Relaxed structures from a DFT study of Al(dmap)(CH3)2 adsorbed on Al-terminated θ-CuAl2(001)

They can include metastable forms and reference structures, such as a clean host or a free molecule. Learned potentials proposed many of the starting structures, and made any amorphous part.

A slab (Al81C7Cu30H18NO), relaxed in rev-vdW-DF2 with the first 60 atoms held:
138
Lattice="13.5152 0 0 0 13.5152 0 0 0 25" pbc="T T F"
Al 2.275 0.068 6
Al 5.474 0.428 6
Al 13.447 2.275 6
Al 3.131 2.635 6
Al 7.681 2.771 6
Al 10.88 3.131 6
Al 5.338 4.978 6
Al 8.537 5.338 6
Al 13.087 5.474 6
Al 2.771 5.834 6
Al 10.744 7.681 6
Al 0.428 8.041 6
Al 4.978 8.177 6
Al 8.177 8.537 6
Al 2.635 10.384 6
Al 5.834 10.744 6
Al 10.384 10.88 6
Al 0.068 11.24 6
Al 8.041 13.087 6
Al 11.24 13.447 6
Cu 0 0 7.218
Cu 9.461 1.352 7.218
Cu 5.406 2.703 7.218
Cu 1.352 4.055 7.218
Cu 10.812 5.406 7.218
Cu 6.758 6.758 7.218
Cu 2.703 8.109 7.218
Cu 12.164 9.461 7.218
Cu 8.109 10.812 7.218
Cu 4.055 12.164 7.218
Al 3.987 0.924 8.435
Al 7.186 1.284 8.435
Al 11.736 1.419 8.435
Al 1.419 1.779 8.435
Al 9.393 3.627 8.435
Al 12.591 3.987 8.435
Al 3.627 4.122 8.435
Al 6.826 4.482 8.435
Al 1.284 6.33 8.435
Al 4.482 6.69 8.435
Al 9.033 6.826 8.435
Al 12.232 7.186 8.435
Al 6.69 9.033 8.435
Al 9.889 9.393 8.435
Al 0.924 9.529 8.435
Al 4.122 9.889 8.435
Al 12.096 11.736 8.435
Al 1.779 12.096 8.435
Al 6.33 12.232 8.435
Al 9.529 12.591 8.435
Cu 0 0 9.653
Cu 9.461 1.352 9.653
Cu 5.406 2.703 9.653
Cu 1.352 4.055 9.653
Cu 10.812 5.406 9.653
Cu 6.758 6.758 9.653
Cu 2.703 8.109 9.653
Cu 12.164 9.461 9.653
Cu 8.109 10.812 9.653
Cu 4.055 12.164 9.653
Al 2.263 0.091 10.785
Al 13.459 2.26 10.817
Al 3.103 2.612 10.784
Al 7.683 2.778 10.813
Al 10.921 3.1 10.774
Al 5.318 4.983 10.807
Al 8.527 5.309 10.804
Al 13.098 5.48 10.815
Al 2.78 5.827 10.807
Al 10.726 7.68 10.807
Al 0.423 8.014 10.808
Al 4.982 8.195 10.809
Al 8.191 8.523 10.81
Al 2.634 10.389 10.808
Al 5.818 10.732 10.812
Al 10.392 10.914 10.8
Al 0.115 11.227 10.775
Al 7.978 13.11 10.767
Al 5.444 0.437 10.856
Al 11.25 13.473 10.859
Cu 9.483 1.344 12.129
Cu 5.378 2.687 12.136
Cu 1.341 4.019 12.148
Cu 10.809 5.4 12.109
Cu 6.755 6.747 12.122
Cu 2.702 8.114 12.119
Cu 12.162 9.431 12.113
Cu 8.094 10.79 12.114
Cu 4.045 12.193 12.134
Cu 13.497 0.021 12.15
Al 3.68 1.018 13.016
Al 12.509 3.83 12.957
Al 3.639 4.195 13.032
Al 12.061 11.693 12.984
Al 9.514 12.557 12.999
Al 7.178 1.248 13.088
Al 9.365 3.625 13.064
Al 6.87 4.45 13.077
Al 1.257 6.333 13.088
Al 4.471 6.671 13.09
Al 9.034 6.822 13.096
Al 12.283 7.148 13.083
Al 6.621 9.036 13.077
Al 9.863 9.304 13.06
Al 0.935 9.575 13.072
Al 4.147 9.902 13.095
Al 1.76 12.062 13.058
Al 6.344 12.281 13.077
Al 11.691 1.348 13.332
Al 1.143 1.842 13.421
O 11.677 0.793 15.145
Al 10.967 12.57 15.396
N 0.932 1.963 15.643
H 2.964 2.57 15.63
H 12.908 3.391 15.583
H 1.778 3.911 15.663
H 2.228 0.316 15.869
H 10.522 3.155 15.926
H 13.257 11.267 15.883
H 0.491 13.416 15.881
H 8.504 13.411 15.932
C 2.006 2.909 16.05
C 1.234 0.632 16.219
C 13.172 2.511 16.193
C 11.961 1.582 16.326
H 8.71 11.688 16.295
C 9.213 12.668 16.328
C 12.278 11.423 16.361
H 11.821 10.426 16.481
C 10.748 2.421 16.717
H 9.867 1.782 16.858
H 12.171 0.853 17.13
H 2.08 2.946 17.151
H 13.373 2.872 17.221
H 1.238 0.679 17.323
H 12.458 11.815 17.38
H 9.388 12.902 17.395
H 10.936 2.967 17.653

A slab (Al81C7Cu30H18NO), relaxed in rev-vdW-DF2 with the first 60 atoms held:
138
Lattice="13.5152 0 0 0 13.5152 0 0 0 25" pbc="T T F"
Al 2.275 0.068 6
Al 5.474 0.428 6
Al 13.447 2.275 6
Al 3.131 2.635 6
Al 7.681 2.771 6
Al 10.88 3.131 6
Al 5.338 4.978 6
Al 8.537 5.338 6
Al 13.087 5.474 6
Al 2.771 5.834 6
Al 10.744 7.681 6
Al 0.428 8.041 6
Al 4.978 8.177 6
Al 8.177 8.537 6
Al 2.635 10.384 6
Al 5.834 10.744 6
Al 10.384 10.88 6
Al 0.068 11.24 6
Al 8.041 13.087 6
Al 11.24 13.447 6
Cu 0 0 7.218
Cu 9.461 1.352 7.218
Cu 5.406 2.703 7.218
Cu 1.352 4.055 7.218
Cu 10.812 5.406 7.218
Cu 6.758 6.758 7.218
Cu 2.703 8.109 7.218
Cu 12.164 9.461 7.218
Cu 8.109 10.812 7.218
Cu 4.055 12.164 7.218
Al 3.987 0.924 8.435
Al 7.186 1.284 8.435
Al 11.736 1.419 8.435
Al 1.419 1.779 8.435
Al 9.393 3.627 8.435
Al 12.591 3.987 8.435
Al 3.627 4.122 8.435
Al 6.826 4.482 8.435
Al 1.284 6.33 8.435
Al 4.482 6.69 8.435
Al 9.033 6.826 8.435
Al 12.232 7.186 8.435
Al 6.69 9.033 8.435
Al 9.889 9.393 8.435
Al 0.924 9.529 8.435
Al 4.122 9.889 8.435
Al 12.096 11.736 8.435
Al 1.779 12.096 8.435
Al 6.33 12.232 8.435
Al 9.529 12.591 8.435
Cu 0 0 9.653
Cu 9.461 1.352 9.653
Cu 5.406 2.703 9.653
Cu 1.352 4.055 9.653
Cu 10.812 5.406 9.653
Cu 6.758 6.758 9.653
Cu 2.703 8.109 9.653
Cu 12.164 9.461 9.653
Cu 8.109 10.812 9.653
Cu 4.055 12.164 9.653
Al 7.717 2.798 10.747
Al 2.284 0.079 10.807
Al 5.5 0.41 10.802
Al 13.419 2.286 10.784
Al 3.127 2.61 10.797
Al 10.866 3.129 10.824
Al 5.351 4.986 10.841
Al 13.096 5.495 10.802
Al 2.801 5.824 10.789
Al 10.706 7.692 10.777
Al 0.423 8.023 10.801
Al 5.003 8.189 10.812
Al 2.636 10.385 10.817
Al 5.828 10.718 10.786
Al 10.382 10.872 10.814
Al 0.1 11.227 10.8
Al 8.035 13.086 10.818
Al 11.224 13.399 10.788
Al 8.558 5.349 10.854
Al 8.166 8.517 10.866
Cu 9.472 1.359 12.143
Cu 5.4 2.679 12.105
Cu 1.375 4.056 12.101
Cu 10.832 5.349 12.136
Cu 2.692 8.119 12.109
Cu 12.181 9.466 12.099
Cu 8.108 10.787 12.133
Cu 4.06 12.157 12.114
Cu 0.015 13.495 12.11
Cu 6.812 6.739 12.27
Al 7.056 4.284 12.946
Al 11.784 1.453 12.988
Al 12.639 3.923 13.043
Al 9.902 9.295 13.031
Al 4.238 9.851 13.026
Al 3.944 0.922 13.076
Al 7.179 1.234 13.055
Al 1.457 1.769 13.066
Al 3.643 4.136 13.072
Al 1.24 6.341 13.073
Al 4.393 6.632 13.051
Al 12.261 7.187 13.055
Al 0.931 9.568 13.083
Al 12.053 11.741 13.069
Al 1.779 12.045 13.083
Al 6.339 12.251 13.078
Al 9.566 12.566 13.09
Al 9.224 6.77 13.237
Al 6.727 9.072 13.263
Al 9.563 3.542 13.383
Al 6.855 6.832 14.802
O 8.666 6.336 14.998
H 7.398 9.786 15.32
H 11.159 5.09 15.424
C 6.913 8.818 15.549
N 9.725 3.562 15.617
H 10.269 1.512 15.669
H 11.643 2.654 15.736
H 7.668 4.059 15.849
H 8.044 2.322 15.911
H 11.01 7.484 15.906
H 5.511 4.902 15.981
H 5.919 9.04 15.962
C 10.618 2.469 16.083
C 10.315 4.853 16.095
C 8.39 3.321 16.213
C 5.794 5.939 16.221
C 9.39 6.065 16.216
H 4.853 6.491 16.38
H 7.544 8.425 16.37
C 10.227 7.267 16.65
H 9.603 8.164 16.755
H 8.627 5.86 16.987
H 10.731 4.686 17.108
H 10.603 2.419 17.187
H 6.33 5.935 17.188
H 8.451 3.362 17.316
H 10.712 7.068 17.617

A slab (Al81C7Cu30H18NO), relaxed in rev-vdW-DF2 with the first 60 atoms held:
138
Lattice="13.5152 0 0 0 13.5152 0 0 0 25" pbc="T T F"
Al 2.275 0.068 6
Al 5.474 0.428 6
Al 13.447 2.275 6
Al 3.131 2.635 6
Al 7.681 2.771 6
Al 10.88 3.131 6
Al 5.338 4.978 6
Al 8.537 5.338 6
Al 13.087 5.474 6
Al 2.771 5.834 6
Al 10.744 7.681 6
Al 0.428 8.041 6
Al 4.978 8.177 6
Al 8.177 8.537 6
Al 2.635 10.384 6
Al 5.834 10.744 6
Al 10.384 10.88 6
Al 0.068 11.24 6
Al 8.041 13.087 6
Al 11.24 13.447 6
Cu 0 0 7.218
Cu 9.461 1.352 7.218
Cu 5.406 2.703 7.218
Cu 1.352 4.055 7.218
Cu 10.812 5.406 7.218
Cu 6.758 6.758 7.218
Cu 2.703 8.109 7.218
Cu 12.164 9.461 7.218
Cu 8.109 10.812 7.218
Cu 4.055 12.164 7.218
Al 3.987 0.924 8.435
Al 7.186 1.284 8.435
Al 11.736 1.419 8.435
Al 1.419 1.779 8.435
Al 9.393 3.627 8.435
Al 12.591 3.987 8.435
Al 3.627 4.122 8.435
Al 6.826 4.482 8.435
Al 1.284 6.33 8.435
Al 4.482 6.69 8.435
Al 9.033 6.826 8.435
Al 12.232 7.186 8.435
Al 6.69 9.033 8.435
Al 9.889 9.393 8.435
Al 0.924 9.529 8.435
Al 4.122 9.889 8.435
Al 12.096 11.736 8.435
Al 1.779 12.096 8.435
Al 6.33 12.232 8.435
Al 9.529 12.591 8.435
Cu 0 0 9.653
Cu 9.461 1.352 9.653
Cu 5.406 2.703 9.653
Cu 1.352 4.055 9.653
Cu 10.812 5.406 9.653
Cu 6.758 6.758 9.653
Cu 2.703 8.109 9.653
Cu 12.164 9.461 9.653
Cu 8.109 10.812 9.653
Cu 4.055 12.164 9.653
Al 2.278 0.09 10.805
Al 5.491 0.43 10.806
Al 13.428 2.271 10.818
Al 3.127 2.621 10.816
Al 7.69 2.807 10.805
Al 10.896 3.129 10.809
Al 5.333 4.992 10.81
Al 8.541 5.348 10.845
Al 13.096 5.48 10.804
Al 2.795 5.822 10.805
Al 10.732 7.702 10.806
Al 0.417 8.009 10.791
Al 4.995 8.203 10.801
Al 8.21 8.548 10.805
Al 2.598 10.397 10.791
Al 5.835 10.739 10.809
Al 10.401 10.886 10.78
Al 0.041 11.239 10.839
Al 8.02 13.1 10.818
Al 11.246 13.416 10.763
Cu 9.452 1.362 12.115
Cu 5.41 2.72 12.123
Cu 1.349 4.04 12.125
Cu 10.813 5.416 12.114
Cu 6.788 6.788 12.122
Cu 2.724 8.095 12.11
Cu 8.134 10.833 12.132
Cu 4.059 12.172 12.111
Cu 12.141 9.461 12.16
Cu 13.489 13.475 12.155
Al 9.774 12.582 12.934
Al 9.135 7.078 12.993
Al 12.317 7.145 13.046
Al 0.957 9.53 13.03
Al 1.784 12.015 13.028
Al 3.959 0.94 13.086
Al 7.169 1.253 13.086
Al 11.733 1.459 13.068
Al 1.465 1.749 13.074
Al 9.357 3.649 13.092
Al 12.57 3.951 13.089
Al 3.641 4.185 13.079
Al 6.874 4.495 13.09
Al 1.28 6.324 13.09
Al 4.507 6.659 13.085
Al 6.632 9.082 13.06
Al 4.145 9.891 13.079
Al 6.334 12.284 13.086
Al 9.991 9.784 13.373
Al 12.273 11.639 13.399
O 10.014 9.686 15.24
Al 9.56 7.857 15.533
N 12.38 11.557 15.631
H 0.712 12.601 15.618
H 10.544 12.572 15.581
H 12.781 0.132 15.665
H 12.428 9.442 15.828
H 0.506 10.251 15.841
H 8.293 11.711 15.796
H 12.079 7.081 15.933
H 7.007 8.281 16.038
C 13.22 12.712 16.043
C 12.98 10.319 16.183
C 11.018 11.79 16.198
C 11.101 6.989 16.434
C 10.064 10.599 16.362
H 10.9 5.908 16.532
H 7.503 6.636 16.46
C 7.827 7.691 16.482
C 8.673 11.149 16.665
H 7.974 10.334 16.886
H 13.288 12.757 17.145
H 10.414 9.991 17.217
H 11.139 12.204 17.218
H 12.966 10.347 17.288
H 11.221 7.382 17.46
H 7.909 7.977 17.546
H 8.704 11.827 17.531

A slab (Al81C7Cu30H18NO), relaxed in rev-vdW-DF2 with the first 60 atoms held:
138
Lattice="13.5152 0 0 0 13.5152 0 0 0 25" pbc="T T F"
Al 2.275 0.068 6
Al 5.474 0.428 6
Al 13.447 2.275 6
Al 3.131 2.635 6
Al 7.681 2.771 6
Al 10.88 3.131 6
Al 5.338 4.978 6
Al 8.537 5.338 6
Al 13.087 5.474 6
Al 2.771 5.834 6
Al 10.744 7.681 6
Al 0.428 8.041 6
Al 4.978 8.177 6
Al 8.177 8.537 6
Al 2.635 10.384 6
Al 5.834 10.744 6
Al 10.384 10.88 6
Al 0.068 11.24 6
Al 8.041 13.087 6
Al 11.24 13.447 6
Cu 0 0 7.218
Cu 9.461 1.352 7.218
Cu 5.406 2.703 7.218
Cu 1.352 4.055 7.218
Cu 10.812 5.406 7.218
Cu 6.758 6.758 7.218
Cu 2.703 8.109 7.218
Cu 12.164 9.461 7.218
Cu 8.109 10.812 7.218
Cu 4.055 12.164 7.218
Al 3.987 0.924 8.435
Al 7.186 1.284 8.435
Al 11.736 1.419 8.435
Al 1.419 1.779 8.435
Al 9.393 3.627 8.435
Al 12.591 3.987 8.435
Al 3.627 4.122 8.435
Al 6.826 4.482 8.435
Al 1.284 6.33 8.435
Al 4.482 6.69 8.435
Al 9.033 6.826 8.435
Al 12.232 7.186 8.435
Al 6.69 9.033 8.435
Al 9.889 9.393 8.435
Al 0.924 9.529 8.435
Al 4.122 9.889 8.435
Al 12.096 11.736 8.435
Al 1.779 12.096 8.435
Al 6.33 12.232 8.435
Al 9.529 12.591 8.435
Cu 0 0 9.653
Cu 9.461 1.352 9.653
Cu 5.406 2.703 9.653
Cu 1.352 4.055 9.653
Cu 10.812 5.406 9.653
Cu 6.758 6.758 9.653
Cu 2.703 8.109 9.653
Cu 12.164 9.461 9.653
Cu 8.109 10.812 9.653
Cu 4.055 12.164 9.653
Al 2.289 0.082 10.81
Al 5.503 0.418 10.804
Al 13.414 2.283 10.8
Al 3.132 2.617 10.807
Al 7.712 2.812 10.774
Al 5.332 4.989 10.815
Al 8.553 5.35 10.817
Al 13.1 5.521 10.775
Al 2.798 5.829 10.808
Al 10.721 7.67 10.785
Al 0.423 8.04 10.808
Al 4.985 8.186 10.807
Al 8.2 8.509 10.784
Al 2.617 10.388 10.809
Al 5.829 10.724 10.807
Al 0.081 11.224 10.812
Al 8.034 13.089 10.813
Al 11.218 13.385 10.767
Al 10.855 3.141 10.859
Al 10.375 10.851 10.855
Cu 9.468 1.374 12.129
Cu 5.412 2.701 12.109
Cu 1.381 4.053 12.113
Cu 6.793 6.747 12.148
Cu 2.698 8.108 12.119
Cu 12.135 9.451 12.133
Cu 8.125 10.784 12.136
Cu 4.065 12.161 12.122
Cu 0.022 13.5 12.114
Cu 10.791 5.388 12.15
Al 11.77 1.405 13
Al 12.634 3.952 12.985
Al 6.982 4.4 12.957
Al 6.617 9.045 13.031
Al 9.795 9.088 13.015
Al 3.991 0.925 13.096
Al 7.188 1.256 13.065
Al 1.508 1.754 13.06
Al 3.664 4.173 13.083
Al 1.237 6.341 13.072
Al 4.479 6.663 13.088
Al 12.266 7.167 13.058
Al 0.911 9.553 13.095
Al 4.141 9.878 13.089
Al 12.047 11.75 13.078
Al 1.776 12.027 13.077
Al 6.362 12.276 13.077
Al 9.565 12.584 13.088
Al 9.463 3.583 13.332
Al 8.971 6.551 13.42
O 10.018 3.57 15.145
Al 11.754 2.857 15.397
H 7.422 4.807 15.581
N 8.853 6.343 15.642
H 8.252 8.377 15.63
H 6.907 7.195 15.664
H 10.907 0.397 15.935
H 7.653 2.42 15.927
H 13.065 5.144 15.883
H 10.914 5.896 15.878
H 10.505 7.633 15.865
C 7.911 7.42 16.05
C 8.302 5.069 16.192
C 10.186 6.641 16.215
H 12.632 0.598 16.296
C 11.652 1.104 16.331
C 9.229 3.856 16.326
C 12.907 4.165 16.361
H 0.388 3.704 16.476
C 8.387 2.645 16.717
H 9.025 1.764 16.858
H 9.958 4.066 17.13
H 7.941 5.27 17.219
H 7.876 7.494 17.152
H 10.14 6.646 17.32
H 11.421 1.279 17.398
H 12.521 4.345 17.381
H 7.842 2.835 17.654
